Relaxed surfaces of KBa4O4 (I4/m)

Miller indices refer to the conventional cell with roughly a = 8.9 Å, c = 5.7 Å. A slab's termination, or an adsorbate's site, needn't be the most stable one. Unless it was free, the lattice is the bulk crystal's, which may come from another functional.

A (100) slab (24 Ba, 6 K and 24 O atoms, net moment 1.9 μB), relaxed in r2SCAN:
54
Lattice="8.9325 0 0 0 11.0743 0 0 0 29.1987" pbc="T T F"
K 7.516 0.023 7.026
O 5.853 0.216 9.054
Ba 5.857 2.923 9.107
Ba 5.81 8.079 9.117
Ba 3.053 5.421 9.226
Ba 3.334 0.021 9.329
O 5.485 5.582 9.656
O 3.456 2.854 9.804
O 3.505 8.484 9.817
Ba 1.132 8.367 10.702
Ba 1.088 2.682 10.767
O 1.087 0.028 10.939
O 1.223 5.548 10.937
Ba 7.332 11.048 11.118
Ba 7.499 5.552 11.228
O 7.179 2.805 11.332
O 7.171 8.297 11.315
K 4.414 2.844 12.312
K 4.402 8.308 12.358
O 1.537 8.301 13.279
O 1.485 2.797 13.379
Ba 1.512 5.555 13.508
Ba 1.584 11.057 13.471
Ba 7.755 2.71 13.826
O 7.886 5.505 13.9
Ba 7.805 8.36 13.869
O 7.961 0.009 14.029
O 5.438 8.296 15.17
O 5.513 2.801 15.298
Ba 5.594 11.02 15.33
Ba 5.643 5.595 15.373
Ba 2.954 2.75 15.691
Ba 2.883 8.323 15.728
O 2.981 5.508 15.82
O 2.929 0.005 15.92
K 0.064 11.072 16.84
K 0.052 5.462 16.886
O 6.228 0.008 17.884
O 6.22 5.501 17.866
Ba 5.9 2.753 17.971
Ba 6.067 8.332 18.081
O 3.243 2.757 18.261
O 3.379 8.277 18.26
Ba 3.379 5.623 18.432
Ba 3.334 11.013 18.497
O 1.01 5.452 19.394
O 0.961 10.896 19.382
O 7.914 2.724 19.543
Ba 1.133 8.285 19.869
Ba 1.413 2.885 19.973
Ba 7.589 0.226 20.082
Ba 7.541 5.383 20.092
O 7.545 8.09 20.145
K 5.883 8.283 22.173

A (001) slab (16 Ba, 4 K and 16 O atoms, net moment 3.9 μB), relaxed in r2SCAN:
36
Lattice="8.9325 0 0 0 8.9325 0 0 0 24.1057" pbc="T T F"
K 0 0 7.871
Ba 3.344 1.523 7.882
Ba 7.409 3.344 7.882
Ba 1.523 5.589 7.882
Ba 5.589 7.409 7.882
O 6.126 0.963 8.129
O 0.963 2.806 8.129
O 7.97 6.126 8.129
O 2.806 7.97 8.129
O 3.49 1.633 10.451
O 7.299 3.49 10.451
K 4.466 4.466 10.473
O 1.633 5.443 10.451
O 5.443 7.299 10.451
Ba 6.05 1.105 10.657
Ba 1.105 2.882 10.657
Ba 7.828 6.05 10.657
Ba 2.882 7.828 10.657
Ba 3.362 1.584 13.449
Ba 7.348 3.362 13.449
Ba 1.584 5.571 13.449
Ba 5.571 7.348 13.449
K 0 0 13.633
O 6.1 0.977 13.655
O 0.977 2.833 13.655
O 7.956 6.1 13.655
O 2.833 7.956 13.655
O 3.503 1.66 15.977
O 7.273 3.503 15.977
O 1.66 5.429 15.977
O 5.429 7.273 15.977
Ba 5.989 1.122 16.223
Ba 1.122 2.943 16.223
K 4.466 4.466 16.235
Ba 7.81 5.989 16.223
Ba 2.943 7.81 16.223

A (110) slab (16 Ba, 4 K and 16 O atoms, net moment 2.4 μB), relaxed in r2SCAN:
36
Lattice="5.5371 0 0 0 12.6324 0 0 0 28.4324" pbc="T T F"
K 0 1.6 6.979
Ba 0 9.344 9.148
Ba 2.769 3.057 9.207
O 0 2.881 9.283
O 2.769 9.275 9.489
O 2.769 4.988 10.746
Ba 0 5.126 10.709
O 0 11.299 10.711
Ba 2.769 11.45 10.698
O 0 7.813 11.242
Ba 0 1.325 11.269
O 2.769 1.584 11.285
Ba 2.769 7.672 11.314
O 0 3.732 12.855
Ba 0 9.841 12.929
O 2.769 10.066 12.927
Ba 2.769 3.549 12.97
K 0 6.339 14.224
K 2.769 12.61 14.208
Ba 0 2.767 15.462
O 0 8.883 15.505
Ba 2.769 9.108 15.503
O 2.769 2.585 15.578
O 0 4.732 17.148
Ba 0 11.277 17.118
Ba 2.769 4.991 17.164
O 2.769 11.135 17.19
Ba 2.769 1.191 17.723
O 0 1.328 17.686
Ba 0 7.499 17.735
O 2.769 7.65 17.722
O 0 9.674 18.944
O 2.769 3.435 19.149
Ba 0 3.259 19.225
Ba 2.769 9.605 19.284
K 2.769 4.716 21.454

A (100) slab (12 Ba, 3 K and 12 O atoms, net moment 1.2 μB), relaxed in r2SCAN with the first 9 atoms held:
27
Lattice="5.5371 0 0 0 8.9325 0 0 0 28.2288" pbc="T T F"
K 2.769 4.466 12.366
O 2.769 1.602 13.336
Ba 0 1.584 13.458
Ba 2.769 7.84 13.95
O 0 7.963 13.968
O 2.769 5.436 15.231
Ba 0 5.558 15.249
Ba 2.769 2.883 15.74
O 0 2.865 15.863
K 0 7.403 6.88
O 0 5.886 9.079
Ba 2.769 5.906 9.139
Ba 0 3.303 9.346
O 2.769 3.562 9.831
Ba 2.769 1.151 10.759
O 0 1.15 10.881
Ba 0 7.446 11.198
O 2.769 7.268 11.368
K 0 0.005 16.832
O 0 6.116 17.875
Ba 2.769 5.976 17.977
O 2.769 3.322 18.311
Ba 0 3.317 18.401
O 0 0.919 19.419
Ba 2.769 1.172 19.842
O 2.769 7.659 19.856
Ba 0 7.491 20.097

A (121) slab (32 Ba, 8 K and 32 O atoms, net moment 4 μB), relaxed in r2SCAN:
72
Lattice="10.4345 0 0 -4.4075 13.0695 0 0 0 28.7585" pbc="T T F"
K 1.245 2.653 7.913
Ba 7.679 2.809 8.13
Ba 5.59 9.358 8.209
Ba 4.295 5.196 8.314
Ba 2.003 11.667 8.373
O 6.509 0.941 9.331
O 4.295 7.48 9.312
O 6.428 4.445 9.584
O 4.226 10.992 9.555
O 9.565 2.462 9.711
O 3.012 3.654 9.72
O 7.204 8.928 9.955
O 0.946 10.271 9.976
Ba 8.476 0.405 10.899
Ba 5.128 2.576 10.888
Ba 6.164 6.923 11.046
Ba -0.826 8.712 11.007
Ba 2.975 9.129 10.976
Ba 1.416 2.114 11.246
K 2.034 5.633 11.189
K -0.162 12.198 11.248
Ba 8.677 4.247 11.425
Ba 6.448 10.81 11.499
O 0.106 0.182 12.707
O 7.458 2.429 12.66
O -2.126 6.623 12.682
O 3.551 1.436 12.848
O 1.352 7.922 12.825
O 5.221 8.995 12.774
O -1.681 10.407 12.791
O 0.516 3.867 12.853
Ba 0.052 6.22 14.216
Ba -2.14 12.719 14.205
K 6.63 4.828 14.346
Ba 7.42 8.451 14.301
Ba 5.85 1.189 14.393
Ba 9.576 1.908 14.365
K 4.389 11.338 14.412
Ba 3.599 7.715 14.457
Ba 0.532 9.946 14.542
Ba 2.724 3.447 14.554
O 1.44 1.661 15.91
O -0.768 8.244 15.933
O 0.068 12.299 15.906
O 2.265 5.759 15.968
O 5.798 7.171 15.984
O 7.968 0.667 16.099
O 4.886 2.914 16.052
O 2.711 9.543 16.077
Ba 4.571 5.356 17.259
Ba 2.342 11.919 17.334
Ba 3.575 0.983 17.513
K 0.746 3.968 17.51
K -1.45 10.533 17.57
Ba 4.855 9.243 17.712
Ba 8.044 7.037 17.782
Ba 1.41 7.454 17.752
Ba -0.136 0.521 17.871
Ba 6.95 2.692 17.86
O -0.362 5.895 18.783
O 3.815 7.238 18.803
O 5.862 0.634 19.048
O -2.428 12.512 19.039
O 6.793 5.174 19.204
O 4.591 11.721 19.175
O 8.917 2.155 19.428
O 6.724 8.686 19.447
Ba -1.418 4.499 20.385
Ba 6.724 10.97 20.444
Ba 5.429 6.808 20.549
Ba 7.747 0.287 20.629
K 3.747 0.444 20.846

A (110) slab (8 Ba, 2 K and 8 O atoms, net moment 1.3 μB), relaxed in r2SCAN with the first 7 atoms held:
18
Lattice="5.5371 0 0 2.7686 6.3162 0 0 0 27.1663" pbc="T T F"
Ba 5.537 1.266 11.406
O 2.769 1.34 11.505
O 5.537 3.605 12.876
Ba 2.769 3.506 12.95
K 2.769 0 14.216
Ba 5.537 2.811 15.482
O 2.769 2.711 15.556
K 5.537 1.501 7.011
Ba 2.769 2.907 9.26
O 5.537 2.719 9.378
O 2.769 4.878 10.729
Ba 5.537 5.047 10.666
O 5.537 4.796 17.194
Ba 2.769 5.001 17.176
Ba 2.769 1.235 17.681
O 5.537 1.384 17.737
O 2.769 3.347 19.017
Ba 5.537 3.321 19.266

A (310) slab (16 Ba, 4 K and 16 O atoms, net moment 3.6 μB), relaxed in r2SCAN with the first 18 atoms held:
36
Lattice="5.5371 0 0 2.7686 14.1235 0 0 0 24.785" pbc="T T F"
Ba 5.537 5.525 10.725
O 2.769 5.635 10.78
Ba 5.537 0.255 10.856
O 2.769 0.2 10.966
O 5.537 8.274 10.994
K 5.537 11.299 10.98
Ba 2.769 8.219 11.105
O 5.537 2.839 11.18
Ba 2.769 2.949 11.236
Ba 5.537 13.999 13.549
O 2.769 14.109 13.605
Ba 5.537 8.73 13.68
O 2.769 2.625 13.819
K 2.769 5.649 13.805
O 2.769 8.674 13.791
Ba 5.537 2.569 13.929
O 5.537 11.313 14.004
Ba 2.769 11.423 14.06
K 5.537 3.061 7.801
Ba 2.769 11.176 7.884
Ba 2.769 5.962 8.076
O 5.537 11.259 8.242
O 5.537 5.855 8.284
Ba 5.537 13.76 8.332
Ba 5.537 8.597 8.426
O 2.769 13.577 8.422
O 2.769 8.432 8.459
O 5.537 8.516 16.326
O 5.537 3.371 16.363
Ba 2.769 8.351 16.359
Ba 2.769 3.188 16.453
O 2.769 5.69 16.542
O 2.769 11.094 16.501
Ba 5.537 10.986 16.709
Ba 5.537 5.772 16.901
K 2.769 13.887 16.984

A (101) slab (12 Ba, 3 K and 12 O atoms, net moment 2.8 μB), relaxed in r2SCAN:
27
Lattice="6.8963 0 0 1.1115 6.8062 0 0 0 28.7679" pbc="T T F"
Ba 6.998 4.152 7.998
Ba 3.739 1.674 8.84
O 5.876 6.138 8.794
O 2.179 3.988 9.331
K 0.116 0.255 9.64
O 5.739 2.833 9.918
Ba 4.268 5.117 10.437
O 2.538 0.927 11.075
Ba 1.137 3.113 11.48
Ba 4.605 1.864 12.611
O 3.275 4.051 12.966
Ba 2.586 6.612 13.533
O 6.966 2.158 13.967
K 5.785 4.917 14.384
O 3.493 0.87 14.801
Ba 2.087 3.221 15.235
O 1.398 5.782 15.802
Ba 5.854 1.164 16.157
Ba 3.536 6.721 17.288
O 1.024 2.1 17.693
Ba 7.302 4.716 18.331
O 4.719 0.195 18.85
K 3.446 2.772 19.128
O 2.494 5.846 19.437
Ba 6.72 1.354 19.928
O 5.693 3.696 19.974
Ba 4.572 5.681 20.77

A (121) slab (32 Ba, 8 K and 32 O atoms, net moment 4 μB), relaxed in r2SCAN:
72
Lattice="10.5095 0 0 4.6747 12.9763 0 0 0 28.9087" pbc="T T F"
Ba 7.203 8.248 8.093
K 4.091 10.8 8.201
Ba 2.067 4.241 8.305
Ba 11.284 8.223 8.34
Ba 8.878 1.763 8.503
O 10.382 3.6 9.39
O 9.079 7.802 9.588
O 12.377 9.91 9.632
O 12.449 6.365 9.683
O 5.709 9.075 9.753
O 14.829 12.969 9.79
O 3.065 2.926 10.042
O 7.122 1.377 10.068
Ba 3.45 8.381 10.926
Ba 4.75 1.214 10.974
Ba 10.305 5.661 10.96
Ba 12.684 12.127 11.025
Ba 0.945 1.964 11.127
K 9.898 9.907 11.133
K 7.376 3.591 11.343
Ba 5.938 11.249 11.271
Ba 7.118 7.53 11.579
Ba 3.573 4.819 11.692
O 2.446 0.3 12.649
O 3.923 10.568 12.689
O 11.907 4.198 12.793
O 5.14 3.031 12.876
O 4.846 6.937 12.875
O 10.719 12.186 12.892
O 8.338 5.662 13.012
O 7.45 9.553 12.957
Ba 8.55 11.624 14.085
Ba 6.61 1.331 14.419
Ba 2.867 2.272 14.357
K 4.718 12.84 14.355
Ba 6.237 5.157 14.489
Ba 5.207 8.936 14.459
Ba 12.315 10.529 14.45
Ba 9.98 4.216 14.552
K 12.803 6.624 14.554
Ba 8.971 7.84 14.824
O 4.508 0.826 15.897
O 7.707 3.457 16.032
O 6.803 7.278 16.016
O 10.071 9.912 15.951
O 12.676 12.527 16.034
O 0.94 2.29 16.115
O 13.598 8.897 16.22
O 10.4 6.188 16.26
Ba 9.274 1.669 17.216
Ba 10.404 11.935 17.33
K 5.47 2.898 17.566
Ba 11.584 8.215 17.638
Ba 11.902 4.524 17.782
K 7.623 9.558 17.776
Ba 2.542 0.827 17.949
Ba 8.097 5.274 17.934
Ba 4.838 7.337 17.884
Ba 14.072 11.084 17.983
O 5.724 5.111 18.841
O 9.782 3.562 18.867
O 2.692 6.496 19.118
O 0.398 0.124 19.226
O 11.812 10.389 19.156
O 5.145 9.554 19.276
O 8.443 11.662 19.32
O 2.464 2.888 19.519
Ba 3.969 4.725 20.406
Ba 10.78 2.248 20.604
Ba 6.238 11.241 20.569
K 13.431 8.664 20.707
Ba 10.319 11.216 20.815
